Relaxed crystal structures

Ba2As2Se5 (P21), relaxed in r2SCAN+rVV10:
{"group": "P2_1", "cell": {"a": 9.501, "b": 12.396, "c": 10.056, "beta": 117.61}, "sites": [["Ba", "2a", 0.0789, 0, 0.1434], ["Ba", "2a", 0.1759, 0.6577, 0.3456], ["Ba", "2a", 0.3308, 0.1611, 0.6469], ["Ba", "2a", 0.4169, 0.5078, 0.8408], ["As", "2a", 0.0368, 0.4259, 0.5126], ["As", "2a", 0.2185, 0.736, 0.007], ["As", "2a", 0.2296, 0.8509, 0.7494], ["As", "2a", 0.3996, 0.3087, 0.2619], ["Se", "2a", 0.042, 0.2486, 0.0184], ["Se", "2a", 0.0499, 0.6089, 0.6065], ["Se", "2a", 0.1162, 0.3309, 0.7404], ["Se", "2a", 0.2128, 0.0186, 0.8612], ["Se", "2a", 0.2602, 0.4091, 0.4714], ["Se", "2a", 0.2982, 0.5556, 0.1024], ["Se", "2a", 0.3359, 0.8932, 0.5692], ["Se", "2a", 0.3727, 0.8309, 0.2377], ["Se", "2a", 0.4368, 0.1328, 0.3688], ["Se", "2a", 0.4937, 0.2792, 0.0727]]}

Cs2Th2Se5 (Cmce), relaxed in r2SCAN+rVV10:
{"group": "Cmce", "cell": {"a": 17.306, "b": 8.2, "c": 8.206}, "sites": [["Cs", "8d", 0.2078, 0, 0], ["Th", "8f", 0, 0.1636, 0.3363], ["Se", "4a", 0, 0, 0], ["Se", "16g", 0.1065, 0.1437, 0.6436]]}

Sr2Ge2Se5 (P21/c), relaxed in r2SCAN+rVV10:
{"group": "P2_1/c", "cell": {"a": 8.451, "b": 12.29, "c": 12.094, "beta": 130.58}, "sites": [["Sr", "4e", 0.0142, 0.1625, 0.4685], ["Sr", "4e", 0.4597, 0.6971, 0.5211], ["Ge", "4e", 0.1589, 0.0507, 0.1638], ["Ge", "4e", 0.4861, 0.0195, 0.6879], ["Se", "4e", 0.0656, 0.2056, 0.2214], ["Se", "4e", 0.0996, 0.0887, 0.9406], ["Se", "4e", 0.253, 0.5575, 0.9575], ["Se", "4e", 0.3224, 0.5079, 0.286], ["Se", "4e", 0.4776, 0.7125, 0.7928]]}
